Relaxed surfaces of RuSi (Pm-3m)

Miller indices refer to the conventional cell with roughly a = 2.9 Å. A slab's termination, or an adsorbate's site, needn't be the most stable one. Unless it was free, the lattice is the bulk crystal's, which may come from another functional.

A (110) slab (5 Ru and 5 Si atoms), relaxed in r2SCAN:
10
Lattice="2.9134 0 0 0 4.1201 0 0 0 22.6603" pbc="T T F"
Si 1.457 2.06 7.186
Ru 0 0 7.298
Si 1.457 0 9.237
Ru 0 2.06 9.316
Ru 0 0 11.33
Si 1.457 2.06 11.33
Ru 0 2.06 13.344
Si 1.457 0 13.423
Ru 0 0 15.362
Si 1.457 2.06 15.474

A (110) slab with C added as an adsorbate (1 C, 20 Ru and 20 Si atoms), relaxed in r2SCAN with the first 24 atoms held:
41
Lattice="5.8268 4.1201 0 -5.8268 4.1201 0 0 0 22.6603" pbc="T T F"
Si -1.457 2.06 5.936
Si 1.457 2.06 5.936
Si -1.457 6.18 5.936
Si 1.457 6.18 5.936
Ru 0 0 6.048
Ru -2.913 4.12 6.048
Ru 0 4.12 6.048
Ru 2.913 4.12 6.048
Si -4.37 4.12 7.987
Si -1.457 4.12 7.987
Si 1.457 4.12 7.987
Si 4.37 4.12 7.987
Ru -2.913 2.06 8.066
Ru 0 2.06 8.066
Ru 2.913 2.06 8.066
Ru 0 6.18 8.066
Ru 0 0 10.08
Si -1.457 2.06 10.08
Si 1.457 2.06 10.08
Ru -2.913 4.12 10.08
Ru 0 4.12 10.08
Ru 2.913 4.12 10.08
Si -1.457 6.18 10.08
Si 1.457 6.18 10.08
Ru -2.911 2.06 12.1
Ru 0 2.06 12.103
Ru 2.911 2.06 12.1
Ru 0 6.18 12.059
Si -4.362 4.111 12.158
Si -1.464 4.129 12.158
Si 1.464 4.129 12.158
Si 4.362 4.111 12.158
Ru -2.914 4.12 14.099
Ru 2.914 4.12 14.099
Ru 0 4.18 14.069
Ru 0 8.181 14.069
Si -1.391 6.181 14.21
Si 1.391 6.181 14.21
Si -1.791 2.06 14.417
C 0 2.06 14.398
Si 1.791 2.06 14.417

A (110) slab with C added as an adsorbate (1 C, 20 Ru and 20 Si atoms), relaxed in r2SCAN with the first 24 atoms held:
41
Lattice="5.8268 4.1201 0 -5.8268 4.1201 0 0 0 22.6603" pbc="T T F"
Si -1.457 2.06 5.936
Si 1.457 2.06 5.936
Si -1.457 6.18 5.936
Si 1.457 6.18 5.936
Ru 0 0 6.048
Ru -2.913 4.12 6.048
Ru 0 4.12 6.048
Ru 2.913 4.12 6.048
Si -4.37 4.12 7.987
Si -1.457 4.12 7.987
Si 1.457 4.12 7.987
Si 4.37 4.12 7.987
Ru -2.913 2.06 8.066
Ru 0 2.06 8.066
Ru 2.913 2.06 8.066
Ru 0 6.18 8.066
Ru 0 0 10.08
Si -1.457 2.06 10.08
Si 1.457 2.06 10.08
Ru -2.913 4.12 10.08
Ru 0 4.12 10.08
Ru 2.913 4.12 10.08
Si -1.457 6.18 10.08
Si 1.457 6.18 10.08
Ru -0.022 2.047 12.094
Ru -2.923 2.074 12.092
Si -1.45 4.125 12.133
Si 4.363 4.126 12.133
Ru -2.892 6.167 12.094
Ru 0.009 6.194 12.092
Si 1.457 4.077 12.196
Si -4.37 4.151 12.163
Ru -0.036 4.172 14.113
Ru 2.95 4.172 14.113
Si 1.458 6.115 14.085
Si -1.376 2.069 14.239
Ru -2.961 4.059 14.17
Si -1.535 6.189 14.239
Ru 0.049 8.179 14.169
Si 1.458 2.679 15.092
C -4.37 4.971 15.152

A (110) slab (20 Ru and 20 Si atoms), relaxed in r2SCAN with the first 24 atoms held:
40
Lattice="5.8268 4.1201 0 -5.8268 4.1201 0 0 0 22.6603" pbc="T T F"
Si -1.457 2.06 5.936
Si 1.457 2.06 5.936
Si -1.457 6.18 5.936
Si 1.457 6.18 5.936
Ru 0 0 6.048
Ru -2.913 4.12 6.048
Ru 0 4.12 6.048
Ru 2.913 4.12 6.048
Si -4.37 4.12 7.987
Si -1.457 4.12 7.987
Si 1.457 4.12 7.987
Si 4.37 4.12 7.987
Ru -2.913 2.06 8.066
Ru 0 2.06 8.066
Ru 2.913 2.06 8.066
Ru 0 6.18 8.066
Ru 0 0 10.08
Si -1.457 2.06 10.08
Si 1.457 2.06 10.08
Ru -2.913 4.12 10.08
Ru 0 4.12 10.08
Ru 2.913 4.12 10.08
Si -1.457 6.18 10.08
Si 1.457 6.18 10.08
Ru -2.914 2.06 12.093
Ru 0 2.06 12.092
Ru 2.914 2.06 12.093
Ru 0 6.18 12.095
Si -4.371 4.121 12.176
Si -1.456 4.12 12.176
Si 1.456 4.12 12.176
Si 4.371 4.121 12.176
Ru 0 0.002 14.112
Ru -2.914 4.12 14.111
Ru 0 4.118 14.112
Ru 2.914 4.12 14.111
Si -1.459 2.06 14.232
Si 1.459 2.06 14.232
Si -1.455 6.181 14.233
Si 1.455 6.181 14.233

A (110) slab with O added as an adsorbate (1 O, 20 Ru and 20 Si atoms), relaxed in r2SCAN with the first 24 atoms held:
41
Lattice="5.8268 4.1201 0 -5.8268 4.1201 0 0 0 22.6603" pbc="T T F"
Si -1.457 2.06 5.936
Si 1.457 2.06 5.936
Si -1.457 6.18 5.936
Si 1.457 6.18 5.936
Ru 0 0 6.048
Ru -2.913 4.12 6.048
Ru 0 4.12 6.048
Ru 2.913 4.12 6.048
Si -4.37 4.12 7.987
Si -1.457 4.12 7.987
Si 1.457 4.12 7.987
Si 4.37 4.12 7.987
Ru -2.913 2.06 8.066
Ru 0 2.06 8.066
Ru 2.913 2.06 8.066
Ru 0 6.18 8.066
Ru 0 0 10.08
Si -1.457 2.06 10.08
Si 1.457 2.06 10.08
Ru -2.913 4.12 10.08
Ru 0 4.12 10.08
Ru 2.913 4.12 10.08
Si -1.457 6.18 10.08
Si 1.457 6.18 10.08
Ru 0.022 2.049 12.146
Ru 2.891 2.049 12.145
Ru -2.892 2.069 12.066
Si 1.456 4.146 12.147
Ru -0.021 6.188 12.067
Si -4.37 4.109 12.153
Si -1.466 4.117 12.157
Si 4.38 4.117 12.157
Ru -2.935 4.023 14.114
Ru -0.042 4.175 14.093
Ru 2.956 4.175 14.092
Si 1.457 6.107 14.122
Ru 0.022 8.144 14.115
Si -1.429 2.09 14.243
Si -1.483 6.21 14.244
Si 1.458 2.361 14.325
O -4.369 5.148 15.279

A (110) slab with O added as an adsorbate (1 O, 20 Ru and 20 Si atoms), relaxed in r2SCAN with the first 24 atoms held:
41
Lattice="5.8268 4.1201 0 -5.8268 4.1201 0 0 0 22.6603" pbc="T T F"
Si -1.457 2.06 5.936
Si 1.457 2.06 5.936
Si -1.457 6.18 5.936
Si 1.457 6.18 5.936
Ru 0 0 6.048
Ru -2.913 4.12 6.048
Ru 0 4.12 6.048
Ru 2.913 4.12 6.048
Si -4.37 4.12 7.987
Si -1.457 4.12 7.987
Si 1.457 4.12 7.987
Si 4.37 4.12 7.987
Ru -2.913 2.06 8.066
Ru 0 2.06 8.066
Ru 2.913 2.06 8.066
Ru 0 6.18 8.066
Ru 0 0 10.08
Si -1.457 2.06 10.08
Si 1.457 2.06 10.08
Ru -2.913 4.12 10.08
Ru 0 4.12 10.08
Ru 2.913 4.12 10.08
Si -1.457 6.18 10.08
Si 1.457 6.18 10.08
Ru -2.91 2.06 12.083
Ru 0 2.06 12.14
Ru 2.91 2.06 12.083
Ru 0 6.18 12.07
Si -4.368 4.113 12.164
Si -1.459 4.128 12.164
Si 1.459 4.128 12.164
Si 4.368 4.113 12.164
Ru -2.913 4.12 14.112
Ru 2.913 4.12 14.112
Ru 0 4.225 14.089
Ru 0 8.135 14.089
Si -1.469 6.18 14.216
Si 1.469 6.18 14.216
Si -1.435 2.06 14.28
Si 1.435 2.06 14.28
O 0 2.06 15.34
